Relaxed crystal structures

LiNbOsSn (F-43m), relaxed in r2SCAN:
{"group": "F-43m", "cell": {"a": 6.33}, "sites": [["Li", "4a", 0, 0, 0], ["Nb", "4c", 0.25, 0.25, 0.25], ["Os", "4b", 0.5, 0.5, 0.5], ["Sn", "4d", 0.75, 0.75, 0.75]]}

LiHfOsSb (F-43m), relaxed in r2SCAN:
{"group": "F-43m", "cell": {"a": 6.412}, "sites": [["Li", "4a", 0, 0, 0], ["Hf", "4c", 0.25, 0.25, 0.25], ["Os", "4b", 0.5, 0.5, 0.5], ["Sb", "4d", 0.75, 0.75, 0.75]]}

LiHfIrAu (F-43m), relaxed in r2SCAN:
{"group": "F-43m", "cell": {"a": 6.377}, "sites": [["Li", "4a", 0, 0, 0], ["Ir", "4c", 0.25, 0.25, 0.25], ["Hf", "4b", 0.5, 0.5, 0.5], ["Au", "4d", 0.75, 0.75, 0.75]]}

LiNbIrSn (F-43m), relaxed in r2SCAN:
{"group": "F-43m", "cell": {"a": 6.358}, "sites": [["Li", "4a", 0, 0, 0], ["Nb", "4c", 0.25, 0.25, 0.25], ["Ir", "4b", 0.5, 0.5, 0.5], ["Sn", "4d", 0.75, 0.75, 0.75]]}
